Relaxed structures from a DFT study of these cases:
- a Ga vacancy with added 3 H near the interface of amorphous SiO2 on amorphous InGaZnO4 (model 2)
- a Ga vacancy near the interface of amorphous SiO2 on amorphous InGaZnO4 (model 2)

They can include metastable forms and reference structures, such as a clean host or a free molecule. Learned potentials proposed many of the starting structures, and made any amorphous part.

A periodic cell (Ga19H3In20O150Si35Zn20), relaxed in r2SCAN:
247
Lattice="11 0 0 0 11 0 0 0 26.7144" pbc="T T T"
In 8.386 5.771 0.066
In 0.019 9.075 0.083
Zn 9.046 1.218 0.248
O 6.998 1.463 0.185
O 3.563 9.075 0.182
O 7.276 3.95 0.536
Zn 10.764 3.569 0.64
O 6.7 6.898 0.727
O 6.835 9.49 0.897
Zn 5.913 0.161 0.98
O 9.772 10.605 0.994
Ga 2.574 10.547 1.114
Zn 2.679 7.582 1.254
O 9.783 7.894 1.349
Zn 2.392 2.582 1.748
O 3.959 6.252 1.706
O 4.249 0.091 1.812
O 9.579 2.458 1.817
O 1.486 9.203 1.838
O 1.052 4.1 2.061
O 9.09 5.377 2.096
O 1.647 0.878 2.166
In 8.528 9.313 2.27
Zn 10.716 6.602 2.375
Zn 10.593 0.778 2.461
In 7.933 3.483 2.607
In 5.732 6.683 2.58
O 3.55 3.342 3.024
O 1.502 6.853 2.979
In 2.856 5.264 3.224
O 6.638 2.082 3.429
O 7.487 7.693 3.394
Ga 4.598 10.313 3.482
O 8.983 10.919 3.549
O 6.776 5.093 3.618
Ga 1.665 8.612 3.657
O 3.58 8.795 3.732
O 6.409 10.28 3.721
In 0.089 3.638 3.845
Ga 8.497 6.041 3.848
Zn 4.844 2.428 4.076
Zn 1.958 0.83 4.229
O 0.235 1.672 4.301
O 4.467 6.28 4.42
O 10.07 6.807 4.435
O 3.876 0.653 4.525
Ga 7.414 0.742 4.467
O 9.187 4.128 4.456
O 0.944 10.036 4.634
Zn 6.944 8.761 5.005
Zn 10.126 0.175 5.196
O 1.587 4.652 5.155
Ga 5.783 5.164 5.308
Ga 3.778 7.761 5.453
O 1.849 7.803 5.564
O 8.68 1.435 5.711
O 4.597 3.695 5.672
O 6.789 6.743 5.94
O 5.106 9.08 5.956
O 8.343 9.691 5.982
In 0.256 6.356 6.103
O 6.186 1.036 6.237
Ga 2.815 3.646 6.236
O 2.511 1.821 6.416
O 7.069 4.263 6.432
In 9.097 3.324 6.523
Ga 1.125 9.493 6.466
In 4.298 0.153 6.575
O 0.071 0.007 6.976
O 4.133 6.743 7.024
O 9.575 5.388 7.157
Zn 7.853 0.499 7.315
Zn 6.131 2.755 7.267
Ga 7.793 5.883 7.273
Zn 5.809 7.848 7.322
O 2.718 9.871 7.302
O 0.009 3.036 7.434
O 10.835 8.33 7.378
Ga 9.05 8.909 7.44
Ga 1.014 1.482 7.497
O 2.774 4.23 8.026
O 1.159 6.193 8.096
O 8.031 2.327 8.226
O 7.928 7.636 8.194
Ga 3.084 6.121 8.36
O 4.709 0.253 8.641
Zn 0.661 4.362 8.682
O 8.47 10.194 8.698
O 5.301 3.047 9.002
O 7.25 5.268 8.99
O 1.842 1.492 9.175
Ga 0.611 7.747 9.16
O 5.37 8.369 9.153
In 3.498 9.646 9.232
Zn 3.298 2.841 9.324
H 5.139 7.449 9.45
O 2.583 7.676 9.596
O 4.414 5.946 9.746
Ga 5.727 4.634 9.835
Ga 8.605 2.523 9.944
Ga 8.731 5.869 9.964
O 0.585 9.486 9.964
Zn 9.949 10.535 9.953
O 10.075 1.442 10.12
O 10.217 6.974 10.076
In 7.295 8.839 10.054
In 5.242 1.123 10.474
Ga 0.771 2.027 10.584
O 0.954 3.871 10.582
O 9.134 4.182 10.639
O 6.241 10.374 11.028
O 7.837 7.021 11.125
O 7.351 1.896 11.239
O 3.869 2.507 11.184
Ga 3.599 7.045 11.228
O 3.512 10.392 11.179
H 2.26 4.924 11.432
O 8.88 9.586 11.407
O 5.964 4.599 11.685
In 1.524 10.018 11.771
Zn 10.613 4.479 11.962
O 2.888 5.452 11.981
O 5.163 7.773 12.021
O 0.949 1.069 12.124
In 9.746 7.799 12.203
In 7.597 0.006 12.399
O 2.536 8.085 12.396
Zn 7.235 3.276 12.609
O 10.9 6.186 12.708
In 4.222 3.843 12.777
In 6.694 6.361 12.756
In 4.21 9.425 13.048
O 0.139 9.11 13.218
Zn 1.61 6.58 13.394
O 8.143 4.691 13.527
O 5.694 2.539 13.661
O 10.37 3.382 13.679
O 2.384 3.531 13.672
O 8.262 7.462 13.744
O 5.646 10.882 13.743
O 8.775 0.673 13.852
O 2.317 10.397 13.855
In 0.914 1.951 13.974
O 5.211 5.863 14.134
H 2.246 4.154 14.407
Si 0.974 9.736 14.478
Si 5.453 1.252 14.649
Si 9.215 4.089 14.61
O 10.992 10.945 15.015
Si 9.344 10.902 15.139
O 3.951 1.333 15.234
O 2.037 6.234 15.221
O 3.88 8.045 15.191
Si 5.113 6.942 15.338
Si 8.009 7.993 15.251
O 8.719 9.434 15.297
O 6.384 7.965 15.364
O 8.36 3.03 15.484
O 9.849 5.092 15.73
O 1.295 8.733 15.678
O 1.522 2.284 15.846
O 6.49 1.274 15.897
Si 2.432 7.595 15.944
Si 3.075 2.308 16.203
O 3.829 3.77 16.188
O 9.009 0.697 16.492
Si 7.89 1.857 16.477
O 8.566 7.163 16.503
O 4.954 6.131 16.717
Si 9.319 5.852 17.07
Si 4.558 4.678 17.312
O 2.707 7.65 17.529
O 3.137 1.787 17.726
O 5.889 3.973 17.85
O 8.296 4.96 17.933
O 7.828 2.355 18.005
O 10.468 6.316 18.105
O 0.708 0.747 18.46
Si 7.341 3.805 18.518
O 3.604 4.866 18.592
Si 1.984 1.728 18.837
Si 2.628 7.965 19.108
O 1.385 3.17 19.251
O 9.805 9.787 19.315
O 3.022 9.495 19.455
Si 10.835 0.024 19.621
O 1.154 7.573 19.628
Si 10.866 6.61 19.657
O 3.657 7.069 19.958
O 2.809 1.092 20.085
O 7.33 3.834 20.13
Si 3.798 5.474 20.082
O 9.946 1.134 20.424
O 0.147 5.191 20.409
O 9.743 7.452 20.492
Si 1.261 4.024 20.621
Si 2.539 10.576 20.566
O 5.25 5.258 20.698
Si 9.286 8.993 20.676
O 0.943 10.419 20.655
O 2.661 4.763 20.985
O 7.698 9.043 21.05
Si 6.476 4.466 21.355
O 0.958 2.945 21.797
Si 9.406 0.602 21.864
O 9.82 9.986 21.909
O 7.784 0.551 21.971
O 3.18 10.423 22.016
O 7.363 5.483 22.219
O 5.853 3.292 22.272
Si 7.247 10.026 22.292
O 5.655 9.905 22.377
O 10.061 1.545 22.999
Si 4.386 10.632 23.045
Si 0.481 2.318 23.198
O 4.82 1.15 23.365
O 9.639 5.005 23.406
O 8.82 7.411 23.377
Si 8.264 5.88 23.5
Si 5.291 2.662 23.624
O 7.842 9.733 23.783
O 1.414 1.272 24.046
O 3.956 3.416 24.213
O 0.505 3.526 24.261
O 0.948 6.057 24.302
Si 8.89 8.659 24.408
O 3.903 9.97 24.43
Si 10.793 4.935 24.511
O 6.448 2.802 24.767
O 3.231 7.392 24.83
O 7.547 5.615 24.895
O 10.326 9.171 24.861
Si 2.066 6.42 25.414
Si 4.026 8.695 25.399
O 5.609 8.351 25.455
Si 1.232 1.313 25.673
Si 3.478 3.572 25.745
O 8.196 8.135 25.816
O 2.76 5.005 25.945
O 10.245 4.948 26.063
O 10.817 1.882 26.224
O 2.405 2.404 26.287
O 1.559 10.848 26.279
Si 6.378 2.917 26.387
O 1.315 7.193 26.62
Si 6.763 8.253 26.551
O 4.78 3.226 26.697

A periodic cell (Ga19H3In20O150Si35Zn20), relaxed in r2SCAN:
247
Lattice="11 0 0 0 11 0 0 0 26.7144" pbc="T T T"
O 6.999 1.427 0.132
In 8.403 5.755 0.108
In 0 9.002 0.095
Zn 9.05 1.131 0.23
O 3.54 9.024 0.174
O 7.269 3.916 0.537
Zn 10.746 3.494 0.62
O 6.712 6.876 0.757
O 6.798 9.456 0.922
Zn 5.911 0.156 0.971
O 9.748 10.517 1.01
Ga 2.555 10.495 1.104
Zn 2.678 7.525 1.253
O 9.735 7.783 1.329
Zn 2.38 2.51 1.727
O 3.952 6.187 1.71
O 4.245 0.026 1.792
O 9.564 2.375 1.801
O 1.461 9.146 1.829
O 1.037 4.027 2.039
O 9.085 5.28 2.116
O 1.634 0.815 2.167
In 8.482 9.202 2.291
Zn 10.696 6.524 2.385
Zn 10.568 0.683 2.465
In 7.901 3.376 2.59
In 5.72 6.595 2.6
O 3.552 3.272 2.987
O 1.485 6.786 2.954
In 2.828 5.184 3.205
O 6.617 1.936 3.372
Ga 4.579 10.208 3.443
O 7.466 7.573 3.455
O 6.749 4.991 3.638
Ga 1.647 8.538 3.649
O 8.951 10.783 3.568
O 3.557 8.696 3.72
In 0.045 3.545 3.797
O 6.375 10.13 3.756
Ga 8.484 5.916 3.854
Zn 4.827 2.32 4.032
Zn 1.923 0.764 4.258
O 0.171 1.578 4.274
O 9.14 3.992 4.437
O 4.44 6.175 4.437
O 10.054 6.677 4.449
O 3.86 0.552 4.484
Ga 7.367 0.611 4.461
O 0.925 9.95 4.639
O 1.544 4.55 5.103
Zn 6.871 8.615 5.089
Zn 10.111 0.049 5.195
Ga 5.743 5.041 5.324
Ga 3.734 7.646 5.464
O 1.81 7.701 5.547
O 4.571 3.559 5.639
O 8.639 1.252 5.715
O 5.055 8.918 6
In 0.255 6.251 6.109
O 6.685 6.619 6.087
O 8.296 9.492 6.062
O 6.162 0.912 6.188
Ga 2.772 3.512 6.164
O 2.414 1.69 6.312
O 7.047 4.107 6.415
In 4.276 0.012 6.51
In 9.062 3.134 6.475
Ga 1.099 9.403 6.476
O 0.038 10.908 6.983
O 9.593 5.183 7.132
O 3.988 6.606 7.053
Zn 7.782 0.317 7.317
Zn 6.088 2.601 7.277
Ga 7.777 5.683 7.28
O 2.696 9.767 7.291
O 10.853 8.247 7.413
Ga 0.996 1.383 7.49
O 10.905 2.868 7.505
Zn 5.643 7.622 7.465
Ga 9.037 8.733 7.513
O 2.685 4.096 7.895
O 7.981 2.193 8.21
O 1.059 6.106 8.177
Ga 2.928 5.931 8.336
O 8.232 7.284 8.314
O 4.721 0.181 8.543
Zn 0.107 4.396 8.713
O 8.355 10.011 8.727
O 5.236 2.899 9.011
O 7.146 5.175 9.009
In 3.661 9.489 9.142
O 1.808 1.382 9.191
Ga 0.635 7.728 9.209
O 5.399 8.281 9.184
Zn 3.082 2.981 9.403
O 2.612 7.629 9.674
O 4.096 5.432 9.763
Ga 8.69 6.067 9.813
Ga 8.584 2.605 9.882
Ga 5.722 4.458 9.854
Zn 9.821 10.453 9.926
O 0.513 9.495 9.96
O 9.955 1.378 10.2
O 9.384 4.309 10.21
O 10.315 6.974 10.227
In 7.066 8.866 10.224
In 5.017 1.135 10.371
Ga 0.647 2.033 10.436
O 0.985 3.811 10.474
H 3.553 5.291 10.63
O 7.864 7.06 11.141
O 3.51 10.441 11.07
O 6.183 10.586 11.065
O 3.748 2.56 11.208
O 7.417 2.109 11.268
Ga 3.679 7.295 11.329
O 8.774 9.635 11.461
O 5.947 4.679 11.686
In 1.573 9.978 11.664
Zn 10.805 4.703 11.768
O 3.136 5.671 12.008
O 5.287 8.008 12.014
O 0.656 1.164 12.184
In 9.771 7.861 12.228
In 7.607 0.214 12.348
H 10.698 0.976 12.275
O 2.611 8.267 12.504
Zn 7.201 3.402 12.666
In 4.161 3.961 12.733
O 10.963 6.262 12.8
In 6.735 6.45 12.765
In 4.268 9.647 13.052
O 0.153 9.303 13.157
Zn 1.772 6.508 13.333
O 8.214 4.849 13.418
O 10.404 3.509 13.615
O 8.961 0.792 13.711
O 5.647 2.711 13.694
O 2.345 3.714 13.71
O 2.344 10.639 13.727
O 5.691 0.056 13.767
O 8.289 7.59 13.778
In 0.921 2.171 14.105
O 5.365 6.071 14.227
Si 1.05 9.906 14.391
H 2.296 4.28 14.503
Si 9.261 4.25 14.525
Si 5.463 1.416 14.674
O 0.09 0.118 14.987
Si 9.434 0.064 15.067
O 2.146 6.364 15.208
O 3.98 8.224 15.228
O 3.97 1.447 15.286
Si 8.1 8.16 15.277
O 8.802 9.611 15.261
O 8.342 3.195 15.356
Si 5.225 7.141 15.42
O 6.493 8.161 15.519
O 1.407 8.898 15.57
O 9.876 5.201 15.699
O 6.535 1.436 15.89
Si 2.509 7.742 15.905
O 1.578 2.454 15.957
O 3.888 3.897 16.203
Si 3.14 2.439 16.28
O 9.085 0.909 16.382
Si 7.945 2.046 16.41
O 8.753 7.356 16.501
O 4.985 6.297 16.775
Si 9.395 5.981 17.048
Si 4.602 4.824 17.325
O 2.697 7.788 17.508
O 3.218 1.895 17.79
O 5.934 4.103 17.842
O 7.934 2.549 17.935
O 8.305 5.157 17.905
O 10.567 6.345 18.097
O 0.772 0.818 18.475
Si 7.394 3.965 18.494
O 3.631 4.948 18.599
Si 2.039 1.802 18.878
Si 2.66 8.046 19.097
O 1.425 3.238 19.282
O 9.859 9.842 19.29
O 3.045 9.574 19.46
Si 10.876 0.086 19.618
Si 10.918 6.659 19.656
O 1.205 7.623 19.651
O 3.709 7.152 19.93
O 2.849 1.157 20.131
O 7.37 3.941 20.107
Si 3.822 5.557 20.09
O 9.957 1.182 20.407
O 0.168 5.248 20.432
O 9.773 7.501 20.457
Si 9.319 9.042 20.641
Si 2.567 10.635 20.59
Si 1.291 4.092 20.651
O 5.266 5.316 20.713
O 0.969 10.492 20.672
O 2.682 4.857 20.999
O 7.729 9.079 21.01
Si 6.487 4.5 21.351
Si 9.417 0.638 21.844
O 0.993 3.004 21.82
O 9.84 10.026 21.883
O 7.795 0.574 21.957
O 3.201 10.441 22.036
O 5.859 3.291 22.228
O 7.352 5.49 22.263
Si 7.271 10.04 22.268
O 5.68 9.9 22.357
O 10.073 1.577 22.978
Si 4.422 10.626 23.052
Si 0.499 2.331 23.196
O 4.872 1.139 23.367
O 9.628 4.982 23.43
O 8.824 7.403 23.392
Si 8.266 5.877 23.535
Si 5.314 2.665 23.595
O 7.866 9.742 23.757
O 1.422 1.259 24.023
O 3.965 3.395 24.184
O 0.508 3.509 24.29
O 0.935 6.037 24.296
Si 8.885 8.659 24.415
O 3.945 9.956 24.436
Si 10.786 4.915 24.529
O 6.473 2.83 24.735
O 3.212 7.379 24.8
O 7.561 5.626 24.939
O 10.326 9.155 24.872
Si 2.065 6.393 25.396
Si 4.019 8.664 25.393
O 5.593 8.29 25.469
Si 1.236 1.272 25.653
Si 3.481 3.541 25.718
O 8.175 8.164 25.82
O 2.772 4.98 25.915
O 10.248 4.919 26.083
O 10.81 1.818 26.204
O 2.402 2.376 26.265
O 1.568 10.812 26.258
Si 6.388 2.895 26.357
O 1.315 7.149 26.613
Si 6.746 8.224 26.566
O 4.784 3.184 26.663

A periodic cell (Ga19H3In20O150Si35Zn20), relaxed in r2SCAN:
247
Lattice="11 0 0 0 11 0 0 0 26.7144" pbc="T T T"
In 10.975 9.01 0.049
O 6.982 1.485 0.121
In 8.404 5.832 0.122
O 3.502 9.049 0.13
Zn 9.024 1.141 0.224
Zn 10.722 3.502 0.602
O 7.225 3.984 0.56
O 6.683 6.944 0.737
O 6.763 9.518 0.903
Zn 5.888 0.229 0.987
O 9.718 10.512 0.993
Ga 2.52 10.496 1.08
Zn 2.667 7.537 1.234
O 9.683 7.756 1.24
Zn 2.377 2.484 1.728
O 3.923 6.189 1.695
O 4.205 0.044 1.773
O 9.547 2.381 1.814
O 1.43 9.138 1.805
O 1.024 3.999 2.022
O 9.058 5.285 2.103
O 1.59 0.803 2.156
In 8.448 9.187 2.248
Zn 10.671 6.529 2.328
Zn 10.527 0.648 2.459
In 7.858 3.389 2.572
In 5.69 6.597 2.578
O 3.573 3.275 2.941
O 1.454 6.764 2.93
In 2.798 5.159 3.179
O 6.567 1.934 3.333
O 7.428 7.589 3.426
Ga 4.525 10.213 3.421
O 6.716 5.001 3.641
Ga 1.624 8.524 3.624
O 8.9 10.755 3.556
In 10.984 3.472 3.733
O 3.533 8.685 3.685
O 6.316 10.137 3.749
Ga 8.445 5.92 3.835
Zn 4.782 2.31 4.042
Zn 1.854 0.707 4.244
O 0.116 1.528 4.278
O 10.01 6.746 4.338
Ga 7.315 0.613 4.428
O 9.104 3.993 4.399
O 4.412 6.165 4.431
O 3.783 0.547 4.468
O 0.863 9.911 4.622
O 1.522 4.461 5.055
Zn 6.834 8.628 5.06
Zn 10.031 0.03 5.2
Ga 5.723 5.078 5.345
Ga 3.698 7.618 5.466
O 1.783 7.686 5.491
O 8.566 1.281 5.682
O 4.525 3.555 5.666
In 0.225 6.171 5.899
O 5.002 8.908 5.986
O 6.052 0.923 6.149
O 6.725 6.649 6.056
O 8.189 9.572 6.098
Ga 2.72 3.474 6.215
O 2.353 1.649 6.369
In 8.966 3.16 6.46
O 6.984 4.164 6.476
Ga 1.027 9.316 6.459
In 4.18 10.983 6.494
O 9.534 5.201 6.936
O 10.964 10.823 6.965
O 4.021 6.56 7.053
Zn 5.945 2.644 7.153
Zn 7.674 0.276 7.278
Ga 7.826 5.783 7.338
O 2.625 9.705 7.273
Zn 5.675 7.642 7.417
O 10.704 8.19 7.388
Ga 0.895 1.302 7.5
O 10.801 2.796 7.52
Ga 8.923 8.796 7.556
O 1.152 6.034 7.762
O 2.644 4.004 7.987
O 7.796 2.078 8.198
Ga 2.933 5.915 8.347
O 8.064 7.389 8.367
O 4.632 0.062 8.529
Zn 0.383 4.323 8.556
O 8.22 9.992 8.834
O 5.16 2.981 8.958
O 7.314 5.07 9.049
Ga 0.332 7.298 8.997
In 3.628 9.264 9.08
O 1.68 1.225 9.228
O 5.359 8.163 9.176
Zn 2.98 2.807 9.524
O 2.246 7.528 9.537
O 10.507 5.748 9.677
Ga 5.732 4.541 9.778
O 4.065 5.403 9.801
O 9.927 1.025 9.942
Ga 8.486 2.15 9.867
In 5.422 1.171 10.053
Zn 9.696 10.146 10.144
H 2.141 10.945 10.142
Ga 8.815 5.332 10.155
In 7.128 8.392 10.215
O 1.059 3.598 10.379
O 10.824 8.555 10.368
Ga 0.446 1.883 10.457
H 3.822 5.789 10.712
O 2.56 10.21 10.675
O 8.934 3.636 10.877
O 7.224 1.596 11.168
O 5.52 10.418 11.225
O 3.846 2.044 11.254
O 8.428 6.691 11.3
In 1.686 8.256 11.538
O 6.054 4.558 11.602
O 8.465 9.444 11.604
Zn 0.456 4.66 11.886
O 6.096 7.728 11.958
O 0.219 1.423 12.235
O 3.528 5.937 12.23
H 10.302 1.166 12.431
Zn 7.388 3.205 12.396
O 0.595 6.561 12.399
In 9.855 7.913 12.388
In 4.171 3.813 12.486
In 3.831 10.82 12.456
In 7.165 10.836 12.497
Ga 4.505 7.39 12.74
O 3.327 8.75 12.737
In 7.116 6.167 12.908
O 0.442 9.299 13.039
O 2.201 3.88 13.092
O 5.723 2.872 13.584
O 10.598 3.857 13.614
O 2.203 0.298 13.653
O 8.649 0.613 13.699
O 8.088 4.521 13.725
Zn 2.038 5.761 13.731
O 5.518 0.263 13.829
In 1.091 2.29 13.948
O 8.604 7.26 14.009
O 5.401 6.577 14.228
Si 1.124 10.203 14.215
Si 5.478 1.678 14.66
Si 9.404 4.193 14.651
O 10.992 0.273 14.817
Si 9.381 10.992 14.995
O 9.224 9.398 15.102
O 3.97 1.823 15.217
O 2.199 6.725 15.278
Si 8.351 8.085 15.39
O 8.965 2.899 15.514
O 1.689 9.347 15.45
Si 5.422 7.463 15.61
O 6.765 8.376 15.567
O 4.172 8.47 15.603
O 6.566 1.761 15.846
O 1.615 2.958 15.753
O 9.879 5.263 15.788
Si 2.602 8.095 15.956
O 4.006 4.223 16.14
Si 3.135 2.836 16.186
O 8.833 0.544 16.409
Si 8.055 1.956 16.453
O 8.812 7.368 16.745
O 5.374 6.422 16.841
Si 9.483 5.968 17.2
Si 4.792 4.987 17.328
O 2.558 8.033 17.574
O 3.13 2.214 17.668
O 6.033 4.108 17.84
O 8.006 2.483 17.973
O 8.438 5.081 18.045
O 10.682 6.337 18.214
O 0.748 1.013 18.418
Si 7.465 3.898 18.544
O 3.763 5.12 18.555
Si 2.017 2.011 18.799
Si 2.656 8.199 19.166
O 1.383 3.413 19.291
O 9.928 9.96 19.257
O 3.068 9.714 19.542
Si 10.878 0.261 19.574
Si 10.969 6.755 19.762
O 1.239 7.743 19.795
O 3.754 7.283 19.917
O 2.904 1.338 19.982
Si 3.893 5.687 20.065
O 7.356 3.865 20.154
O 9.902 1.315 20.352
O 9.776 7.621 20.455
O 0.212 5.381 20.605
Si 9.343 9.172 20.596
Si 2.591 10.866 20.564
Si 1.339 4.213 20.697
O 5.333 5.414 20.691
O 0.99 10.763 20.657
O 7.744 9.216 20.938
O 2.757 4.96 20.958
Si 6.478 4.512 21.359
Si 9.405 0.757 21.801
O 1.092 3.086 21.845
O 9.855 10.154 21.839
O 7.785 0.68 21.945
O 3.217 10.764 22.021
O 5.778 3.337 22.23
Si 7.261 10.138 22.214
O 7.355 5.475 22.285
O 5.665 9.991 22.295
O 10.083 1.692 22.923
Si 4.436 10.714 23.048
Si 0.524 2.393 23.185
O 9.618 5.014 23.446
O 8.792 7.442 23.368
O 4.97 1.16 23.516
Si 8.26 5.911 23.544
Si 5.309 2.724 23.63
O 7.855 9.798 23.693
O 1.4 1.287 24.016
O 3.927 3.411 24.193
O 0.512 3.543 24.307
O 0.921 6.066 24.285
O 3.884 9.939 24.347
Si 8.853 8.71 24.373
Si 10.777 4.944 24.54
O 6.473 2.969 24.747
O 3.21 7.372 24.786
O 10.301 9.193 24.83
O 7.565 5.694 24.959
Si 3.987 8.686 25.35
Si 2.052 6.406 25.387
O 5.567 8.351 25.435
Si 1.2 1.287 25.641
Si 3.444 3.55 25.727
O 8.135 8.259 25.785
O 2.735 4.989 25.925
O 10.24 4.949 26.093
O 10.77 1.828 26.19
O 1.524 10.822 26.24
O 2.37 2.378 26.268
Si 6.366 2.961 26.367
Si 6.712 8.29 26.54
O 1.3 7.173 26.595
O 4.752 3.196 26.666

A periodic cell (Ga19H3In20O150Si35Zn20, charge +3, net moment 1 μB), relaxed in r2SCAN:
247
Lattice="11 0 0 0 11 0 0 0 26.7144" pbc="T T T"
In 8.361 5.797 0.042
In 0.027 9.059 0.038
O 3.501 9.129 0.051
Zn 9.016 1.24 0.216
O 6.988 1.504 0.199
Zn 10.731 3.574 0.587
O 7.211 4.005 0.595
O 6.663 6.932 0.718
Zn 5.853 0.181 0.869
O 6.771 9.505 0.899
O 9.758 10.627 1.036
Zn 2.7 7.602 1.147
Ga 2.553 10.548 1.063
O 9.762 7.91 1.313
Zn 2.356 2.571 1.681
O 3.937 6.27 1.674
O 4.228 0.077 1.783
O 9.561 2.464 1.819
O 1.501 9.181 1.787
O 1.032 4.099 2.003
O 9.079 5.401 2.082
O 1.624 0.867 2.173
Zn 10.7 6.609 2.336
In 8.446 9.243 2.25
Zn 10.556 0.755 2.463
In 7.892 3.483 2.598
In 5.718 6.657 2.567
O 3.449 3.312 3.041
O 1.465 6.852 2.97
In 2.81 5.264 3.137
O 6.594 2.074 3.429
O 7.447 7.683 3.446
Ga 4.576 10.313 3.446
O 8.95 10.867 3.494
Ga 1.675 8.611 3.595
O 6.766 5.107 3.675
In 0.057 3.611 3.76
Ga 8.488 6.038 3.827
O 3.576 8.794 3.752
O 6.365 10.223 3.855
Zn 4.794 2.433 4.047
O 0.127 1.612 4.191
Zn 1.939 0.87 4.295
O 9.168 4.1 4.413
O 4.446 6.26 4.385
O 10.037 6.809 4.444
O 3.886 0.643 4.536
Ga 7.336 0.727 4.451
O 0.878 10.011 4.556
O 1.51 4.669 5.109
Zn 6.897 8.668 5.142
Zn 10.043 0.034 5.154
Ga 5.721 5.2 5.365
Ga 3.75 7.688 5.45
O 8.646 1.361 5.646
O 1.847 7.801 5.563
O 4.584 3.658 5.671
O 8.372 9.603 6.044
In 0.281 6.34 6.052
O 5.043 8.966 6.088
O 2.24 1.891 6.179
Ga 2.763 3.668 6.158
O 6.68 6.79 6.156
O 6.209 1 6.314
In 9.005 3.279 6.405
O 7.045 4.279 6.446
Ga 1.091 9.476 6.364
In 4.414 10.999 6.528
O 10.954 10.961 6.921
O 4.055 6.501 6.967
O 9.58 5.321 7.123
O 2.608 10.134 7.125
Zn 6.072 2.774 7.237
Zn 7.921 0.451 7.303
Ga 7.774 5.851 7.33
Ga 0.873 1.484 7.353
O 10.925 8.324 7.405
O 10.788 2.935 7.54
Ga 9.135 8.865 7.505
Zn 5.495 7.708 7.582
O 2.773 4.072 7.967
O 7.999 2.296 8.18
O 1.089 6.075 8.161
Ga 2.991 5.947 8.355
O 8.295 7.461 8.372
O 4.391 0.619 8.628
Zn 10.995 4.535 8.572
O 8.51 10.161 8.737
Zn 3.374 2.555 9.015
O 5.347 3.152 9.044
O 1.726 1.315 9.076
O 7.25 5.305 9.095
Ga 0.756 7.784 9.133
O 2.647 7.953 9.073
In 2.791 10.289 9.165
O 5.496 8.403 9.32
Ga 8.707 2.741 9.796
Ga 8.814 6.236 9.813
Ga 5.671 4.782 9.86
O 4.166 5.87 9.863
O 0.736 9.659 9.973
Zn 9.977 10.572 9.99
O 9.575 4.437 10.111
In 5.622 1.339 10.237
O 10.424 7.178 10.247
In 7.283 8.998 10.185
O 10.023 1.51 10.266
Ga 4.077 7.879 10.459
Ga 0.781 1.873 10.565
O 1.042 3.679 10.907
O 3.868 2.244 11.026
O 7.469 2.261 11.115
O 3.502 9.717 11.099
O 6.373 10.655 11.111
O 7.969 7.156 11.195
H 1.792 3.902 11.515
O 8.943 9.748 11.5
O 2.67 7.02 11.615
H 3.368 1.744 11.685
O 5.829 4.784 11.754
Zn 10.555 4.623 11.885
In 1.568 9.801 11.935
O 1.169 0.917 12.074
O 5.192 7.668 12.125
In 9.796 7.922 12.297
In 7.809 0.393 12.414
In 4.05 5.68 12.528
Zn 6.851 3.366 12.698
In 6.929 6.449 12.849
O 2.445 7.849 12.817
O 10.711 6.177 12.909
O 2.37 4.642 13.004
O 0.153 9.163 13.418
In 4.266 9.168 13.363
O 6.396 1.697 13.481
O 8.057 4.72 13.475
O 10.28 3.453 13.624
H 2.418 3.877 13.653
O 9.355 0.68 13.802
In 0.424 1.729 13.844
O 8.321 7.635 13.87
O 2.457 10.218 13.939
Zn 1.16 6.018 14.042
O 5.734 10.354 14.128
O 5.363 6.034 14.235
O 2.067 2.676 14.581
Si 9.113 4.12 14.586
Si 5.72 0.862 14.731
Si 1.115 9.663 14.656
O 4.243 1.357 15.122
Si 9.571 10.951 15.249
O 0.25 10.941 15.25
O 8.222 3.045 15.399
O 3.944 7.961 15.377
Si 8.11 8.124 15.402
O 8.75 9.606 15.425
O 2.058 6.126 15.639
Si 5.261 6.973 15.57
Si 3.17 2.408 15.734
O 9.78 5.08 15.723
O 6.511 7.987 15.651
O 1.38 8.652 15.844
O 6.679 1.045 16.036
O 3.974 3.768 16.11
Si 2.511 7.533 16.202
O 9.271 0.924 16.467
Si 7.978 1.889 16.512
O 8.838 7.301 16.556
O 5.112 6.045 16.848
O 2.409 1.845 17.023
Si 9.328 5.864 17.107
Si 4.602 4.587 17.355
O 2.877 7.684 17.741
O 8.132 5.078 17.843
O 7.983 2.445 18.008
O 5.862 3.804 17.958
O 10.49 6.135 18.18
O 0.472 0.681 18.308
Si 1.757 1.685 18.479
Si 7.363 3.836 18.548
O 3.562 4.806 18.553
O 1.255 3.081 19.127
Si 2.648 7.894 19.33
O 9.832 9.677 19.334
O 2.871 1.002 19.442
Si 10.764 10.997 19.594
Si 10.874 6.518 19.724
O 1.112 7.548 19.662
O 3.101 9.379 19.735
Si 3.769 5.293 20.097
O 7.451 3.874 20.154
O 3.558 6.881 20.168
O 9.831 1.074 20.379
Si 2.592 10.742 20.43
O 0.205 5.112 20.473
O 9.724 7.352 20.528
Si 1.235 3.853 20.559
O 5.249 5.083 20.629
O 0.994 10.618 20.597
Si 9.281 8.906 20.692
O 2.689 4.454 20.945
O 7.685 8.962 21.035
Si 6.505 4.42 21.36
O 0.911 2.748 21.702
Si 9.345 0.539 21.834
O 3.265 0.025 21.858
O 7.726 0.483 21.919
O 9.82 9.934 21.895
O 7.275 5.52 22.238
O 5.567 9.889 22.247
Si 7.165 9.971 22.223
O 5.934 3.212 22.277
O 9.988 1.479 22.978
Si 4.385 10.719 22.962
Si 0.418 2.235 23.14
O 9.56 4.981 23.381
O 8.831 7.41 23.398
Si 8.217 5.897 23.492
O 5.022 1.075 23.577
Si 5.372 2.643 23.658
O 7.731 9.694 23.735
O 1.351 1.221 24.028
O 3.983 3.359 24.188
O 0.449 3.488 24.158
O 3.751 9.876 24.19
O 0.899 6.02 24.267
Si 8.817 8.687 24.39
Si 10.742 4.894 24.451
O 6.5 2.92 24.806
O 3.208 7.339 24.798
O 7.498 5.666 24.9
O 10.229 9.27 24.872
Si 3.961 8.703 25.268
Si 2.03 6.376 25.365
O 5.558 8.422 25.411
Si 1.173 1.3 25.64
Si 3.458 3.535 25.7
O 8.141 8.177 25.814
O 2.72 4.959 25.9
O 10.196 4.92 26.014
O 10.767 1.885 26.205
O 2.371 2.369 26.256
O 1.47 10.841 26.281
Si 6.354 2.962 26.412
Si 6.694 8.278 26.52
O 1.288 7.168 26.579
O 4.738 3.199 26.698
